Relaxed point defects in LaCu5Ga7 (Imm2)

Each is one defect in a periodic cell, named by the atoms that it adds and removes. Nearby atoms may have rearranged, and its site needn't be the most stable one. Unless it was free, the lattice is the bulk crystal's, which may come from another functional.

One La vacancy (Cu20Ga28La3), relaxed in r2SCAN:
51
Lattice="5.1769 0 -8.6913 5.1769 0 8.6913 -5.1769 -8.83 0" pbc="T T T"
Ga 2.588 -4.415 -7.418
Cu 1.308 -6.638 -6.533
Cu 3.868 -2.192 -6.533
Ga 5.177 0 -5.861
Ga 0 -6.352 -4.411
La 2.588 -4.415 -4.355
Ga 5.177 -2.478 -4.411
Ga 2.601 -7.508 -4.257
Ga 2.575 -1.322 -4.257
Ga 5.177 0 -3.078
Ga 0 -4.409 -2.297
Ga 5.177 -4.421 -2.297
Cu 3.892 -6.607 -2.198
Cu 1.285 -2.223 -2.198
Cu -1.292 -6.618 -2.149
Cu 1.292 -6.618 -2.149
Cu 3.885 -2.212 -2.149
Cu 6.469 -2.212 -2.149
Cu 2.579 0 -2.022
Cu 7.775 0 -2.022
Ga 2.588 -4.415 -1.264
Ga -2.707 -7.138 -0.079
Ga 2.707 -7.138 -0.079
Ga 2.47 -1.692 -0.079
Ga 7.884 -1.692 -0.079
La 5.177 0 0.005
Ga 5.177 -6.016 0.053
Ga 0 -5.69 0.078
Ga 5.177 -3.14 0.078
Ga 0 -2.814 0.053
Ga 2.588 -4.415 1.273
Ga 2.577 0 2.01
Ga 7.777 0 2.01
Cu -1.309 -6.615 2.117
Cu 1.309 -6.615 2.117
Cu 3.868 -2.215 2.117
Cu 6.486 -2.215 2.117
Cu 3.868 -6.638 2.158
Cu 1.308 -2.192 2.158
Cu 0 -4.389 2.282
Cu 5.177 -4.441 2.282
Ga 5.177 0 3.13
Ga 0 -6.349 4.268
La 2.588 -4.415 4.337
Ga 5.177 -2.481 4.268
Ga 2.575 -7.508 4.434
Ga 2.601 -1.322 4.434
Ga 5.177 0 6.008
Cu 1.285 -6.607 6.494
Cu 3.892 -2.223 6.494
Ga 2.588 -4.415 7.428

One Cu vacancy (Cu19Ga28La4), relaxed in r2SCAN:
51
Lattice="5.1769 0 -8.6913 5.1769 0 8.6913 -5.1769 -8.83 0" pbc="T T T"
Ga 2.599 -4.427 -7.39
Cu 1.294 -6.622 -6.534
Cu 3.859 -2.209 -6.528
Ga 5.163 -0.012 -5.642
Ga 0.029 -6.348 -4.362
La 2.57 -4.412 -4.354
Ga 5.182 -2.524 -4.412
Ga 2.614 -1.316 -4.26
Ga 2.516 -7.486 -4.19
Ga 0.031 -8.824 -3.031
Ga 0.071 -4.503 -2.293
Ga 5.18 -4.415 -2.336
Cu -1.256 -6.635 -2.18
Cu 3.889 -6.609 -2.208
Cu 1.278 -2.205 -2.202
Cu 3.89 -2.221 -2.19
Cu 6.463 -2.201 -2.19
Cu -2.582 -8.826 -1.992
Cu 2.583 -8.821 -2.004
Ga 2.588 -4.425 -1.303
Ga 2.508 -6.904 -0.185
Ga -2.588 -6.945 -0.07
Ga 2.583 -1.901 -0.073
Ga 7.762 -1.889 -0.072
La 5.156 -8.818 -0.008
La 5.175 -0.004 0.003
Ga 0.001 -5.742 0.076
Ga 5.154 -5.738 0.081
Ga -0.015 -3.087 0.086
Ga 5.163 -3.094 0.065
Ga 2.598 -4.414 1.304
Ga 2.583 -8.814 2.019
Ga -2.592 -8.814 2.061
Cu 1.314 -6.62 2.14
Cu 3.881 -2.185 2.147
Cu 6.478 -2.196 2.15
Cu -1.309 -6.62 2.154
Cu 3.875 -6.629 2.156
Cu 1.308 -2.2 2.151
Cu 0.004 -4.413 2.344
Cu 5.177 -4.408 2.322
Ga -0.012 -8.81 3.058
Ga -0.005 -6.296 4.268
La 2.63 -4.419 4.343
Ga 5.18 -2.504 4.281
Ga 2.599 -7.504 4.436
Ga 2.596 -1.319 4.443
Ga -0.019 -8.815 5.652
Cu 1.29 -6.611 6.495
Cu 3.906 -2.262 6.508
Ga 2.604 -4.42 7.396

One Ga vacancy (Cu20Ga27La4), relaxed in r2SCAN:
51
Lattice="5.1769 0 -8.6913 5.1769 0 8.6913 -5.1769 -8.83 0" pbc="T T T"
Ga 2.56 -4.415 -7.384
Cu 3.885 -2.208 -6.564
Cu 1.3 -6.633 -6.52
Ga 0 -8.807 -5.625
Ga 0 -6.272 -4.359
Ga 5.177 -2.551 -4.424
Ga 2.579 -7.501 -4.272
La 2.56 -4.415 -4.345
Ga 2.579 -1.329 -4.272
Ga 5.177 -0.012 -3.038
Ga 5.177 -4.415 -2.318
Cu -1.266 -6.601 -2.191
Cu 1.266 -6.601 -2.191
Cu 3.886 -6.614 -2.204
Cu 1.266 -2.229 -2.191
Cu 3.886 -2.216 -2.204
Cu 6.468 -2.216 -2.204
Cu 2.588 0 -2.014
Cu 7.765 0 -2.014
Ga 2.408 -4.415 -1.316
Ga -2.591 -6.925 -0.077
Ga 2.591 -6.925 -0.077
Ga 2.591 -1.905 -0.077
Ga 7.762 -1.905 -0.077
La 0 -8.817 -0.007
Ga 0 -5.699 -0.037
Ga 0 -3.131 -0.037
La 0 -0.013 -0.007
Ga 5.177 -5.733 0.078
Ga 5.177 -3.097 0.078
Ga 2.617 -4.415 1.307
Ga 2.588 0 2.013
Ga 7.765 0 2.013
Cu -1.292 -6.622 2.127
Cu 1.292 -6.622 2.127
Cu 1.292 -2.208 2.127
Cu 3.877 -6.633 2.172
Cu 3.877 -2.197 2.172
Cu 6.477 -2.197 2.172
Cu 0 -4.415 2.332
Cu 5.177 -4.415 2.377
Ga 5.177 -0.023 3.066
Ga 0 -6.279 4.267
La 2.617 -4.415 4.346
Ga 5.177 -2.558 4.332
Ga 2.598 -7.501 4.42
Ga 2.598 -1.329 4.42
Ga 0 -8.818 5.654
Cu 1.291 -6.614 6.487
Cu 3.911 -2.229 6.501
Ga 2.769 -4.415 7.375
